Relaxed structures from a DFT study of the reaction PH3(g) + H* → PH2* + H2(g) (exchange with a surface group; the two bonds swap partners) at a surface Si atom on H-covered Si0.75Ge0.25(001)-2×1, strained to the lattice of Si (−1.0%)

They can include metastable forms and reference structures, such as a clean host or a free molecule. Learned potentials proposed many of the starting structures, and made any amorphous part.

A slab (Ge27H51PSi85), relaxed in r2SCAN+rVV10 with the first 64 atoms held:
164
Lattice="15.3748 0 0 0 15.3748 0 0 0 27.5" pbc="T T F"
H 1.922 0.796 6.033
H 5.766 0.796 6.033
H 9.609 0.796 6.033
H 13.453 0.758 6
H 1.922 3.047 6.033
H 5.766 3.047 6.033
H 9.609 3.047 6.033
H 13.453 3.085 6
H 1.922 4.64 6.033
H 5.766 4.64 6.033
H 9.609 4.602 6
H 13.453 4.602 6
H 1.922 6.891 6.033
H 5.766 6.891 6.033
H 9.609 6.929 6
H 13.453 6.929 6
H 1.922 8.446 6
H 5.766 8.483 6.033
H 9.609 8.483 6.033
H 13.453 8.483 6.033
H 5.766 10.735 6.033
H 9.609 10.735 6.033
H 13.453 10.735 6.033
H 1.922 10.773 6
H 1.922 12.327 6.033
H 5.766 12.327 6.033
H 9.609 12.327 6.033
H 13.453 12.327 6.033
H 1.922 14.579 6.033
H 5.766 14.579 6.033
H 9.609 14.579 6.033
H 13.453 14.579 6.033
Si 1.922 1.922 7.009
Si 5.766 1.922 7.009
Si 9.609 1.922 7.009
Ge 13.453 1.922 7.009
Si 1.922 5.766 7.009
Si 5.766 5.766 7.009
Ge 9.609 5.766 7.009
Ge 13.453 5.766 7.009
Ge 1.922 9.609 7.009
Si 5.766 9.609 7.009
Si 9.609 9.609 7.009
Si 13.453 9.609 7.009
Si 1.922 13.453 7.009
Si 5.766 13.453 7.009
Si 9.609 13.453 7.009
Si 13.453 13.453 7.009
Si 0 1.922 8.391
Ge 3.844 1.922 8.391
Si 7.687 1.922 8.391
Si 11.531 1.922 8.391
Ge 0 5.766 8.391
Si 3.844 5.766 8.391
Si 7.687 5.766 8.391
Si 11.531 5.766 8.391
Si 0 9.609 8.391
Si 3.844 9.609 8.391
Si 7.687 9.609 8.391
Si 11.531 9.609 8.391
Ge 0 13.453 8.391
Ge 3.844 13.453 8.391
Si 7.687 13.453 8.391
Si 11.531 13.453 8.391
Si 7.632 3.848 9.743
Si 11.575 3.843 9.738
Si 7.68 11.53 9.741
Si 11.544 11.531 9.739
Si 7.657 0 9.759
Si 15.347 0.025 9.777
Si 15.348 3.818 9.775
Si 3.86 3.869 9.772
Si 0.007 7.713 9.764
Si 3.866 7.689 9.754
Ge 7.65 7.685 9.795
Ge 11.544 7.688 9.779
Si 3.857 11.508 9.763
Si 15.371 11.506 9.762
Ge 3.874 15.371 9.842
Ge 11.563 15.373 9.792
Si 9.612 11.529 11.046
Si 1.883 0.006 11.105
Si 1.916 3.847 11.065
Ge 9.603 3.848 11.063
Si 1.935 7.688 11.065
Si 9.606 7.69 11.126
Si 1.927 11.523 11.064
Si 9.577 15.37 11.081
Si 13.484 0.007 11.237
Si 13.447 3.806 11.19
Si 5.755 3.854 11.189
Si 5.724 7.683 11.218
Ge 13.495 7.713 11.241
Ge 5.774 11.549 11.215
Ge 13.456 11.537 11.21
Si 5.809 15.354 11.247
Si 1.907 1.937 12.398
Si 9.608 1.902 12.408
Si 1.914 5.765 12.395
Si 9.619 5.777 12.438
Si 1.921 9.607 12.393
Si 9.626 9.629 12.401
Si 1.921 13.444 12.394
Si 9.594 13.442 12.376
Ge 5.738 1.935 12.639
Si 13.421 1.918 12.62
Si 13.493 13.476 12.63
Ge 13.461 5.72 12.655
Ge 5.729 5.763 12.661
Ge 5.769 9.583 12.683
Si 13.46 9.634 12.676
Si 5.785 13.469 12.669
Ge 0.067 1.936 13.922
Si 11.421 1.917 13.886
Si 3.691 1.952 13.901
Si 0.127 5.76 13.91
Si 3.687 5.764 13.933
Si 11.423 5.761 13.922
Si 0.11 9.619 13.892
Si 3.702 9.582 13.918
Si 7.842 9.619 13.922
Si 11.439 9.617 13.897
Si 0.116 13.44 13.896
Si 7.814 13.434 13.902
Si 3.741 13.458 13.876
Ge 11.448 13.456 13.891
Ge 7.797 1.899 13.956
Ge 7.8 5.798 13.984
Si 10.826 0.018 15.14
Si 10.892 3.832 15.144
Si 0.674 7.696 15.117
Si 3.071 7.683 15.139
Si 10.872 7.7 15.131
Si 0.686 11.528 15.132
Si 8.421 11.534 15.138
Si 10.824 11.513 15.141
Si 0.684 15.347 15.14
Ge 3.124 0.003 15.154
Si 3.108 3.847 15.151
Si 0.712 3.871 15.168
Si 8.476 7.748 15.179
Ge 3.129 11.535 15.159
Si 8.427 15.319 15.16
Ge 8.461 3.835 15.254
H 11.388 0.014 16.523
H 3.662 3.814 16.535
H 11.491 3.808 16.511
H 0.121 7.698 16.504
H 3.563 7.712 16.547
H 11.438 7.719 16.512
H 0.13 11.526 16.517
H 7.875 11.541 16.527
H 11.373 11.527 16.529
H 0.138 15.331 16.528
H 0.163 3.884 16.556
H 7.994 7.8 16.589
H 3.694 11.552 16.587
H 7.892 15.295 16.553
H 3.695 15.371 16.579
H 7.937 3.801 16.696
P 5.778 6.132 17.414
H 5.775 7.463 17.9
H 6.869 5.74 18.233
H 4.796 5.696 18.343

A slab (Ge27H51PSi85), relaxed in r2SCAN+rVV10 with the first 64 atoms held:
164
Lattice="15.3748 0 0 0 15.3748 0 0 0 27.5" pbc="T T F"
H 1.922 0.796 6.033
H 5.766 0.796 6.033
H 9.609 0.796 6.033
H 13.453 0.758 6
H 1.922 3.047 6.033
H 5.766 3.047 6.033
H 9.609 3.047 6.033
H 13.453 3.085 6
H 1.922 4.64 6.033
H 5.766 4.64 6.033
H 9.609 4.602 6
H 13.453 4.602 6
H 1.922 6.891 6.033
H 5.766 6.891 6.033
H 9.609 6.929 6
H 13.453 6.929 6
H 1.922 8.446 6
H 5.766 8.483 6.033
H 9.609 8.483 6.033
H 13.453 8.483 6.033
H 5.766 10.735 6.033
H 9.609 10.735 6.033
H 13.453 10.735 6.033
H 1.922 10.773 6
H 1.922 12.327 6.033
H 5.766 12.327 6.033
H 9.609 12.327 6.033
H 13.453 12.327 6.033
H 1.922 14.579 6.033
H 5.766 14.579 6.033
H 9.609 14.579 6.033
H 13.453 14.579 6.033
Si 1.922 1.922 7.009
Si 5.766 1.922 7.009
Si 9.609 1.922 7.009
Ge 13.453 1.922 7.009
Si 1.922 5.766 7.009
Si 5.766 5.766 7.009
Ge 9.609 5.766 7.009
Ge 13.453 5.766 7.009
Ge 1.922 9.609 7.009
Si 5.766 9.609 7.009
Si 9.609 9.609 7.009
Si 13.453 9.609 7.009
Si 1.922 13.453 7.009
Si 5.766 13.453 7.009
Si 9.609 13.453 7.009
Si 13.453 13.453 7.009
Si 0 1.922 8.391
Ge 3.844 1.922 8.391
Si 7.687 1.922 8.391
Si 11.531 1.922 8.391
Ge 0 5.766 8.391
Si 3.844 5.766 8.391
Si 7.687 5.766 8.391
Si 11.531 5.766 8.391
Si 0 9.609 8.391
Si 3.844 9.609 8.391
Si 7.687 9.609 8.391
Si 11.531 9.609 8.391
Ge 0 13.453 8.391
Ge 3.844 13.453 8.391
Si 7.687 13.453 8.391
Si 11.531 13.453 8.391
Si 7.633 3.846 9.739
Si 11.577 3.843 9.737
Si 7.683 11.528 9.742
Si 11.545 11.53 9.743
Si 7.657 0.001 9.758
Ge 11.564 -0.001 9.792
Si 15.347 0.026 9.777
Si 15.346 3.818 9.775
Si 3.858 3.868 9.769
Si 0.004 7.714 9.764
Si 3.866 7.69 9.753
Ge 7.653 7.687 9.795
Ge 11.545 7.69 9.781
Si 3.857 11.507 9.764
Si 15.37 11.505 9.765
Ge 3.873 15.372 9.842
Si 1.883 0.007 11.106
Si 1.915 3.845 11.062
Ge 9.604 3.844 11.057
Si 1.933 7.691 11.062
Si 9.607 7.697 11.128
Si 1.927 11.522 11.065
Si 9.613 11.525 11.051
Si 9.577 15.373 11.079
Si 13.485 0.009 11.239
Si 5.755 3.848 11.179
Si 13.447 3.808 11.195
Si 5.726 7.69 11.213
Ge 13.494 7.715 11.248
Ge 5.776 11.549 11.214
Ge 13.455 11.532 11.219
Si 5.808 15.354 11.244
Si 1.909 1.938 12.4
Si 9.606 1.903 12.41
Si 1.905 5.766 12.384
Si 9.625 5.775 12.423
Si 1.922 9.605 12.396
Si 9.626 9.628 12.42
Si 1.921 13.444 12.394
Si 9.595 13.444 12.37
Ge 5.739 1.933 12.637
Si 13.421 1.921 12.625
Ge 5.73 5.76 12.637
Si 13.493 13.477 12.63
Ge 13.461 5.722 12.663
Ge 5.774 9.585 12.686
Si 13.457 9.629 12.695
Si 5.785 13.469 12.666
Ge 0.07 1.938 13.926
Si 11.418 1.92 13.89
Si 3.695 1.952 13.902
Si 0.133 5.764 13.917
Si 3.687 5.762 13.903
Si 11.416 5.763 13.922
Si 0.116 9.613 13.902
Si 3.707 9.581 13.917
Si 7.838 9.62 13.943
Si 11.433 9.612 13.928
Si 0.116 13.44 13.897
Si 7.815 13.435 13.893
Si 3.743 13.457 13.874
Ge 11.446 13.454 13.885
Ge 7.795 1.9 13.958
Ge 7.801 5.798 13.951
Si 10.824 0.015 15.136
Si 10.882 3.836 15.145
Si 3.121 3.856 15.143
Si 0.701 7.693 15.13
Si 3.104 7.673 15.137
Si 0.691 11.529 15.134
Si 8.419 11.547 15.147
Si 0.687 15.346 15.141
Ge 3.127 0.002 15.153
Ge 8.448 3.847 15.248
Si 0.724 3.873 15.172
Si 8.448 7.729 15.186
Si 10.851 7.686 15.151
Ge 3.133 11.534 15.158
Si 10.824 11.525 15.154
Si 8.426 15.317 15.156
H 11.385 0.009 16.52
H 11.481 3.815 16.512
H 3.696 3.857 16.521
H 0.147 7.692 16.516
H 3.65 7.662 16.527
H 11.438 7.667 16.522
H 0.138 11.53 16.52
H 7.85 11.593 16.526
H 11.391 11.578 16.532
H 0.142 15.331 16.53
H 7.89 15.288 16.55
H 0.178 3.888 16.561
H 7.889 7.705 16.57
H 3.698 11.554 16.586
H 3.698 15.37 16.579
H 7.907 3.849 16.686
P 9.54 9.497 18.374
H 9.663 8.202 18.938
H 8.282 9.737 18.982
H 10.262 10.121 19.425

A slab (Ge27H51PSi85), relaxed in r2SCAN+rVV10 with the first 64 atoms held:
164
Lattice="15.3748 0 0 0 15.3748 0 0 0 27.5" pbc="T T F"
H 1.922 0.796 6.033
H 5.766 0.796 6.033
H 9.609 0.796 6.033
H 13.453 0.758 6
H 1.922 3.047 6.033
H 5.766 3.047 6.033
H 9.609 3.047 6.033
H 13.453 3.085 6
H 1.922 4.64 6.033
H 5.766 4.64 6.033
H 9.609 4.602 6
H 13.453 4.602 6
H 1.922 6.891 6.033
H 5.766 6.891 6.033
H 9.609 6.929 6
H 13.453 6.929 6
H 1.922 8.446 6
H 5.766 8.483 6.033
H 9.609 8.483 6.033
H 13.453 8.483 6.033
H 5.766 10.735 6.033
H 9.609 10.735 6.033
H 13.453 10.735 6.033
H 1.922 10.773 6
H 1.922 12.327 6.033
H 5.766 12.327 6.033
H 9.609 12.327 6.033
H 13.453 12.327 6.033
H 1.922 14.579 6.033
H 5.766 14.579 6.033
H 9.609 14.579 6.033
H 13.453 14.579 6.033
Si 1.922 1.922 7.009
Si 5.766 1.922 7.009
Si 9.609 1.922 7.009
Ge 13.453 1.922 7.009
Si 1.922 5.766 7.009
Si 5.766 5.766 7.009
Ge 9.609 5.766 7.009
Ge 13.453 5.766 7.009
Ge 1.922 9.609 7.009
Si 5.766 9.609 7.009
Si 9.609 9.609 7.009
Si 13.453 9.609 7.009
Si 1.922 13.453 7.009
Si 5.766 13.453 7.009
Si 9.609 13.453 7.009
Si 13.453 13.453 7.009
Si 0 1.922 8.391
Ge 3.844 1.922 8.391
Si 7.687 1.922 8.391
Si 11.531 1.922 8.391
Ge 0 5.766 8.391
Si 3.844 5.766 8.391
Si 7.687 5.766 8.391
Si 11.531 5.766 8.391
Si 0 9.609 8.391
Si 3.844 9.609 8.391
Si 7.687 9.609 8.391
Si 11.531 9.609 8.391
Ge 0 13.453 8.391
Ge 3.844 13.453 8.391
Si 7.687 13.453 8.391
Si 11.531 13.453 8.391
Si 7.633 3.847 9.74
Si 11.577 3.843 9.738
Si 7.682 11.529 9.742
Si 11.546 11.53 9.742
Si 7.658 0 9.759
Ge 11.564 -0.001 9.793
Si 15.347 0.025 9.778
Si 15.345 3.818 9.775
Si 3.858 3.868 9.77
Si 0.005 7.714 9.764
Si 3.865 7.69 9.752
Ge 7.652 7.686 9.794
Ge 11.546 7.689 9.78
Si 3.856 11.508 9.763
Si 15.37 11.505 9.765
Ge 3.873 15.371 9.842
Si 9.613 11.527 11.048
Si 1.883 0.007 11.106
Si 1.914 3.844 11.062
Ge 9.604 3.845 11.059
Si 1.933 7.691 11.062
Si 9.607 7.694 11.125
Si 1.927 11.522 11.066
Si 9.577 15.373 11.081
Si 13.485 0.009 11.24
Si 5.755 3.848 11.18
Si 13.447 3.808 11.196
Si 5.725 7.688 11.212
Ge 13.495 7.714 11.247
Ge 13.456 11.533 11.218
Ge 5.775 11.55 11.212
Si 5.808 15.354 11.245
Si 1.909 1.938 12.4
Si 9.606 1.904 12.412
Si 1.905 5.765 12.384
Si 9.625 5.776 12.427
Si 1.922 9.605 12.396
Si 9.625 9.628 12.41
Si 1.921 13.444 12.394
Si 9.595 13.443 12.373
Ge 5.738 1.933 12.637
Si 13.421 1.921 12.627
Ge 5.73 5.761 12.639
Si 13.494 13.476 12.632
Ge 13.461 5.723 12.666
Ge 5.771 9.586 12.681
Si 13.46 9.629 12.691
Si 5.784 13.469 12.666
Ge 0.071 1.938 13.927
Si 11.418 1.92 13.891
Si 3.694 1.952 13.903
Si 0.134 5.764 13.918
Si 3.687 5.763 13.904
Si 11.417 5.762 13.927
Si 0.117 9.613 13.903
Si 3.707 9.581 13.917
Si 7.837 9.619 13.93
Si 11.433 9.611 13.914
Si 0.117 13.44 13.898
Si 7.814 13.436 13.896
Si 3.742 13.458 13.875
Ge 11.447 13.457 13.889
Ge 7.794 1.901 13.959
Ge 7.8 5.797 13.956
Si 10.823 0.017 15.141
Si 10.881 3.835 15.15
Si 3.121 3.856 15.144
Si 0.702 7.693 15.131
Si 3.105 7.674 15.139
Si 10.85 7.692 15.146
Si 0.691 11.529 15.135
Si 8.417 11.54 15.14
Si 10.822 11.519 15.144
Si 0.687 15.347 15.142
Ge 3.127 0.002 15.154
Si 0.724 3.873 15.173
Si 8.447 7.736 15.18
Ge 3.134 11.534 15.158
Si 8.425 15.318 15.159
Ge 8.448 3.845 15.253
H 11.384 0.01 16.524
H 11.482 3.812 16.516
H 3.696 3.856 16.522
H 0.147 7.692 16.517
H 3.654 7.664 16.527
H 11.422 7.699 16.524
H 0.138 11.529 16.521
H 11.375 11.545 16.531
H 7.863 11.564 16.525
H 0.142 15.331 16.531
H 0.177 3.887 16.561
H 7.905 7.739 16.572
H 3.699 11.553 16.586
H 7.888 15.288 16.552
H 3.698 15.37 16.579
H 7.904 3.845 16.689
H 9.724 9.692 17.578
H 8.065 9.757 18.787
P 9.386 9.248 18.884
H 9.875 10.437 19.486

A slab (Ge27H49PSi85), relaxed in r2SCAN+rVV10 with the first 64 atoms held:
162
Lattice="15.3748 0 0 0 15.3748 0 0 0 27.5" pbc="T T F"
H 1.922 0.796 6.033
H 5.766 0.796 6.033
H 9.609 0.796 6.033
H 13.453 0.758 6
H 1.922 3.047 6.033
H 5.766 3.047 6.033
H 9.609 3.047 6.033
H 13.453 3.085 6
H 1.922 4.64 6.033
H 5.766 4.64 6.033
H 9.609 4.602 6
H 13.453 4.602 6
H 1.922 6.891 6.033
H 5.766 6.891 6.033
H 9.609 6.929 6
H 13.453 6.929 6
H 1.922 8.446 6
H 5.766 8.483 6.033
H 9.609 8.483 6.033
H 13.453 8.483 6.033
H 5.766 10.735 6.033
H 9.609 10.735 6.033
H 13.453 10.735 6.033
H 1.922 10.773 6
H 1.922 12.327 6.033
H 5.766 12.327 6.033
H 9.609 12.327 6.033
H 13.453 12.327 6.033
H 1.922 14.579 6.033
H 5.766 14.579 6.033
H 9.609 14.579 6.033
H 13.453 14.579 6.033
Si 1.922 1.922 7.009
Si 5.766 1.922 7.009
Si 9.609 1.922 7.009
Ge 13.453 1.922 7.009
Si 1.922 5.766 7.009
Si 5.766 5.766 7.009
Ge 9.609 5.766 7.009
Ge 13.453 5.766 7.009
Ge 1.922 9.609 7.009
Si 5.766 9.609 7.009
Si 9.609 9.609 7.009
Si 13.453 9.609 7.009
Si 1.922 13.453 7.009
Si 5.766 13.453 7.009
Si 9.609 13.453 7.009
Si 13.453 13.453 7.009
Si 0 1.922 8.391
Ge 3.844 1.922 8.391
Si 7.687 1.922 8.391
Si 11.531 1.922 8.391
Ge 0 5.766 8.391
Si 3.844 5.766 8.391
Si 7.687 5.766 8.391
Si 11.531 5.766 8.391
Si 0 9.609 8.391
Si 3.844 9.609 8.391
Si 7.687 9.609 8.391
Si 11.531 9.609 8.391
Ge 0 13.453 8.391
Ge 3.844 13.453 8.391
Si 7.687 13.453 8.391
Si 11.531 13.453 8.391
Si 7.634 3.847 9.74
Si 11.577 3.843 9.738
Si 7.682 11.53 9.741
Si 11.547 11.531 9.741
Si 7.658 0 9.76
Ge 11.563 -0.001 9.794
Si 15.347 0.025 9.779
Si 15.345 3.818 9.776
Si 3.858 3.868 9.77
Si 0.005 7.713 9.764
Si 3.864 7.69 9.752
Ge 7.652 7.686 9.793
Ge 11.547 7.689 9.78
Si 3.856 11.508 9.763
Si 15.371 11.505 9.765
Ge 3.873 15.371 9.842
Si 9.614 11.53 11.046
Si 1.883 0.006 11.107
Si 1.914 3.844 11.063
Ge 9.605 3.846 11.06
Si 1.933 7.691 11.062
Si 9.608 7.693 11.123
Si 1.927 11.522 11.066
Si 9.577 15.372 11.084
Si 13.484 0.009 11.242
Si 5.754 3.847 11.18
Si 13.446 3.809 11.197
Si 5.724 7.688 11.211
Ge 13.495 7.714 11.247
Ge 13.457 11.534 11.217
Ge 5.774 11.55 11.212
Si 5.809 15.353 11.245
Si 1.908 1.938 12.401
Si 9.606 1.905 12.412
Si 1.904 5.765 12.385
Si 9.625 5.777 12.429
Si 1.923 9.605 12.397
Si 9.629 9.629 12.402
Si 1.921 13.443 12.395
Si 9.595 13.442 12.377
Ge 5.737 1.933 12.637
Si 13.42 1.921 12.628
Ge 5.728 5.76 12.637
Si 13.493 13.476 12.634
Ge 13.459 5.723 12.668
Ge 5.771 9.585 12.679
Si 13.461 9.63 12.689
Si 5.785 13.469 12.668
Ge 0.07 1.938 13.927
Si 11.417 1.921 13.892
Si 3.694 1.952 13.903
Si 0.133 5.763 13.918
Si 3.686 5.762 13.904
Si 11.415 5.765 13.932
Si 0.117 9.613 13.902
Si 3.708 9.581 13.918
Si 7.841 9.619 13.918
Si 11.433 9.614 13.908
Si 0.117 13.44 13.899
Si 7.814 13.434 13.901
Si 3.742 13.457 13.875
Ge 11.446 13.455 13.895
Ge 7.794 1.901 13.958
Ge 7.798 5.8 13.954
Si 10.823 0.018 15.142
Si 3.121 3.855 15.145
Si 0.7 7.693 15.13
Si 3.103 7.673 15.137
Si 10.841 7.701 15.141
Si 0.692 11.529 15.136
Si 8.415 11.534 15.14
Si 10.819 11.514 15.147
Si 0.687 15.346 15.142
Ge 3.127 0.002 15.155
Si 10.878 3.836 15.151
Si 0.724 3.873 15.173
Si 8.437 7.741 15.186
Ge 3.135 11.534 15.16
Si 8.424 15.319 15.161
Ge 8.444 3.847 15.251
H 11.383 0.015 16.526
H 11.476 3.812 16.519
H 3.697 3.857 16.522
H 0.148 7.693 16.517
H 3.648 7.662 16.528
H 11.396 7.716 16.528
H 0.138 11.528 16.521
H 7.864 11.547 16.527
H 11.367 11.528 16.535
H 0.142 15.331 16.531
H 0.178 3.887 16.562
H 3.701 11.552 16.587
H 7.887 15.293 16.553
H 3.699 15.37 16.58
H 7.902 3.84 16.688
H 6.345 7.676 16.99
P 7.705 7.93 17.324
H 7.965 6.571 17.652
